Relaxed structures: Pm-3m RbCaF3(110) on Fm-3m CaF2(110)

3 cells of RbCaF3(110) on 4 of CaF2(110), with [1-11] along [1-10]; the film is strained by −0.1% and −0.1% in the plane and +0.2% along its normal. The learned potential PET-MAD placed the film on the substrate, for up to three pairs of terminations. DFT then relaxed up to 6 Å on each side of the interface, with the rest of the substrate held and the rest of the film rigid, and the same atoms of each slab alone.

The interface (58 Ca, 134 F and 18 Rb atoms), relaxed in r2SCAN+rVV10:
210
Lattice="7.6747 0 0 0 10.8537 0 0 0 50.4" pbc="T T F"
F 0.003 1.426 6.82
F 3.84 1.426 6.82
F 0.003 4 6.828
F 3.841 4 6.828
F 0.003 6.853 6.82
F 3.84 6.853 6.82
F 0.003 9.427 6.828
F 3.841 9.427 6.828
Ca 1.921 2.713 7.008
Ca 5.759 2.713 7.008
Ca 1.921 8.14 7.008
Ca 5.759 8.14 7.008
Ca 0.001 0 8.679
Ca 3.839 0 8.679
Ca 0.001 5.427 8.679
Ca 3.839 5.427 8.679
F 1.921 1.349 8.782
F 5.758 1.349 8.782
F 1.921 4.078 8.784
F 5.758 4.078 8.784
F 1.921 6.775 8.782
F 5.758 6.775 8.782
F 1.921 9.505 8.784
F 5.758 9.505 8.784
F 0.001 1.355 10.666
F 3.839 1.355 10.666
Ca 1.919 2.713 10.702
Ca 5.757 2.713 10.702
F 0.001 4.071 10.667
F 3.839 4.071 10.667
F 0.001 6.782 10.666
F 3.839 6.782 10.666
Ca 1.919 8.14 10.702
Ca 5.757 8.14 10.702
F 0.001 9.498 10.667
F 3.839 9.498 10.667
Ca 0 0 12.596
Ca 3.837 0 12.596
F 1.919 1.357 12.596
F 5.756 1.357 12.596
F 1.919 4.07 12.596
F 5.756 4.07 12.596
Ca 0 5.427 12.596
Ca 3.837 5.427 12.596
F 1.919 6.784 12.596
F 5.756 6.784 12.596
F 1.919 9.497 12.596
F 5.756 9.497 12.596
F 0 1.357 14.514
F 3.837 1.357 14.514
Ca 1.919 2.713 14.514
Ca 5.756 2.713 14.514
F 0 4.07 14.514
F 3.837 4.07 14.514
F 0 6.784 14.514
F 3.837 6.784 14.514
Ca 1.919 8.14 14.514
Ca 5.756 8.14 14.514
F 0 9.497 14.514
F 3.837 9.497 14.514
Ca 0 0 16.433
Ca 3.837 0 16.433
F 1.919 1.357 16.433
F 5.756 1.357 16.433
F 1.919 4.07 16.433
F 5.756 4.07 16.433
Ca 0 5.427 16.433
Ca 3.837 5.427 16.433
F 1.919 6.784 16.433
F 5.756 6.784 16.433
F 1.919 9.497 16.433
F 5.756 9.497 16.433
F 0 1.357 18.352
F 3.837 1.357 18.352
Ca 1.919 2.713 18.352
Ca 5.756 2.713 18.352
F 0 4.07 18.352
F 3.837 4.07 18.352
F 0 6.784 18.352
F 3.837 6.784 18.352
Ca 1.919 8.14 18.352
Ca 5.756 8.14 18.352
F 0 9.497 18.352
F 3.837 9.497 18.352
Ca 0.016 0.015 20.246
Ca 7.657 5.412 20.23
F 1.906 6.766 20.241
F 5.72 6.763 20.231
F 1.948 9.512 20.217
Ca 3.856 0.03 20.266
F 1.945 1.371 20.333
F 5.774 1.367 20.275
F 1.912 4.053 20.282
F 5.719 4.053 20.309
Ca 3.816 5.394 20.278
F 5.769 9.504 20.28
F 7.658 4.083 22.125
F 7.608 6.834 22.074
Ca 1.965 8.111 22.122
F 0.135 9.471 22.118
F 3.951 1.381 22.246
F 7.665 1.368 22.182
F 3.795 6.745 22.152
Ca 5.691 8.114 22.157
F 3.8 9.514 22.153
Ca 1.892 2.726 22.33
Ca 5.78 2.756 22.313
F 3.758 4.048 22.27
Ca 7.498 5.55 23.904
F 5.847 9.55 23.883
Ca 0.151 10.762 23.914
Ca 4.015 0.022 24.042
F 1.785 6.872 24.003
F 2.003 1.229 24.122
F 5.754 4.161 24.121
F 5.565 6.775 24.078
F 1.579 4.218 24.234
Ca 3.696 5.316 24.181
F 2.168 9.438 24.315
F 6.062 1.306 24.418
F 3.499 3.682 25.806
F 0.122 6.308 26.028
Ca 1.584 8.075 26.047
F 0.054 9.952 26.007
F 4.57 10.695 26.214
F 3.06 6.356 26.274
Rb 5.441 8.17 26.349
Ca 6.471 0.957 26.783
F 0.148 2.757 26.771
Ca 1.619 4.503 26.756
Rb 2.459 1.158 27.116
Rb 5.547 4.559 27.204
F 2.263 8.981 27.941
F 5.191 1.924 28.232
F 2.676 3.65 28.525
F 0.397 5.275 28.526
F 7.611 0.226 28.584
F 5.12 7.08 28.644
F 2.823 0.766 29.91
Ca 1.415 9.883 29.876
Rb 0.211 2.736 30.047
Ca 4.042 2.653 29.986
F 5.416 4.393 30.048
Rb 2.797 6.278 30.016
Ca 6.651 6.273 29.972
F 0.146 8.129 30.13
Rb 5.341 9.805 30.145
F 5.329 1.735 31.533
F 2.77 3.544 31.533
F 0.212 5.353 31.533
F 5.329 7.162 31.533
F 2.77 8.971 31.533
F 0.212 10.78 31.533
Rb 2.77 0.831 33.105
Ca 6.608 0.831 33.105
F 0.212 2.64 33.105
Ca 1.491 4.449 33.105
Rb 5.329 4.449 33.105
F 2.77 6.257 33.105
Rb 0.212 8.066 33.105
Ca 4.05 8.066 33.105
F 5.329 9.875 33.105
F 5.329 1.735 34.677
F 2.77 3.544 34.677
F 0.212 5.353 34.677
F 5.329 7.162 34.677
F 2.77 8.971 34.677
F 0.212 10.78 34.677
F 2.77 0.831 36.249
Rb 0.212 2.64 36.249
Ca 4.05 2.64 36.249
F 5.329 4.449 36.249
Rb 2.77 6.257 36.249
Ca 6.608 6.257 36.249
F 0.212 8.066 36.249
Ca 1.491 9.875 36.249
Rb 5.329 9.875 36.249
F 5.329 1.735 37.822
F 2.77 3.544 37.822
F 0.212 5.353 37.822
F 5.329 7.162 37.822
F 2.77 8.971 37.822
F 0.212 10.78 37.822
Rb 2.746 0.855 39.321
Rb 5.304 4.473 39.321
Rb 0.188 8.091 39.321
Ca 6.598 0.839 39.414
F 0.238 2.623 39.389
Ca 1.482 4.456 39.414
F 2.797 6.241 39.389
Ca 4.04 8.074 39.414
F 5.355 9.858 39.389
F 5.107 1.89 40.708
F 7.666 5.508 40.708
F 2.549 9.126 40.708
F 0.093 0.012 41.149
F 2.651 3.63 41.149
F 5.209 7.248 41.149
Rb 0.182 2.669 42.435
Rb 2.741 6.287 42.435
Rb 5.299 9.905 42.435
Ca 4.128 2.589 42.521
Ca 6.687 6.207 42.521
Ca 1.57 9.825 42.521
F 2.545 0.995 42.646
F 5.103 4.613 42.646
F 7.662 8.231 42.646
F 5.668 1.504 43.548
F 0.551 5.122 43.548
F 3.109 8.74 43.548

The strained slab of Pm-3m RbCaF3(110) alone (18 Ca, 54 F and 18 Rb atoms), relaxed in r2SCAN+rVV10:
90
Lattice="7.6747 0 0 0 10.8537 0 0 0 32" pbc="T T F"
F 3.088 3.534 7.1
F 7.581 5.96 7.336
F 4.775 10.815 7.369
Rb 4.346 8.23 7.576
F 7.354 9.428 7.799
F 0.05 2.577 8.03
Ca 1.42 4.444 8.109
Ca 6.607 0.635 8.234
Rb 5.344 4.44 8.239
Rb 2.624 1.087 8.287
F 2.47 6.398 8.514
Ca 0.481 7.603 8.756
F 2.267 9.061 9.401
F 5.903 7.358 9.574
F 5.26 1.752 9.675
F 2.509 3.492 9.918
F 0.297 5.321 9.938
F 0.012 0.221 10.113
F 0.359 7.961 11.209
Ca 4.012 2.631 11.304
F 5.223 4.502 11.268
Ca 1.482 9.902 11.297
F 2.902 0.724 11.386
Rb 0.172 2.699 11.362
Rb 2.709 6.121 11.351
Ca 6.575 6.243 11.36
Rb 5.355 9.955 11.454
F 5.312 1.733 12.913
F 2.754 3.542 12.913
F 0.196 5.351 12.913
F 5.312 7.16 12.913
F 2.754 8.969 12.913
F 0.196 10.778 12.913
Rb 2.754 0.829 14.485
Ca 6.591 0.829 14.485
F 0.196 2.638 14.485
Ca 1.475 4.447 14.485
Rb 5.312 4.447 14.485
F 2.754 6.255 14.485
Rb 0.196 8.065 14.485
Ca 4.033 8.065 14.485
F 5.312 9.873 14.485
F 5.312 1.733 16.057
F 2.754 3.542 16.057
F 0.196 5.351 16.057
F 5.312 7.16 16.057
F 2.754 8.969 16.057
F 0.196 10.778 16.057
F 2.754 0.829 17.629
Rb 0.196 2.638 17.629
Ca 4.033 2.638 17.629
F 5.312 4.447 17.629
Rb 2.754 6.255 17.629
Ca 6.591 6.255 17.629
F 0.196 8.065 17.629
Ca 1.475 9.873 17.629
Rb 5.312 9.873 17.629
F 5.312 1.733 19.201
F 2.754 3.542 19.201
F 0.196 5.351 19.201
F 5.312 7.16 19.201
F 2.754 8.969 19.201
F 0.196 10.778 19.201
Rb 2.73 0.853 20.7
Rb 5.288 4.471 20.7
Rb 0.171 8.089 20.7
Ca 6.582 0.837 20.794
F 0.222 2.621 20.768
Ca 1.466 4.454 20.794
F 2.78 6.239 20.768
Ca 4.024 8.072 20.794
F 5.339 9.857 20.768
F 5.091 1.888 22.088
F 7.649 5.506 22.088
F 2.533 9.123 22.088
F 0.077 0.01 22.528
F 2.635 3.628 22.528
F 5.193 7.246 22.528
Rb 0.166 2.667 23.814
Rb 2.724 6.285 23.814
Rb 5.283 9.903 23.814
Ca 4.112 2.587 23.901
Ca 6.67 6.205 23.901
Ca 1.554 9.823 23.901
F 2.529 0.993 24.025
F 5.087 4.611 24.025
F 7.645 8.229 24.025
F 5.651 1.502 24.928
F 0.535 5.12 24.928
F 3.093 8.738 24.928
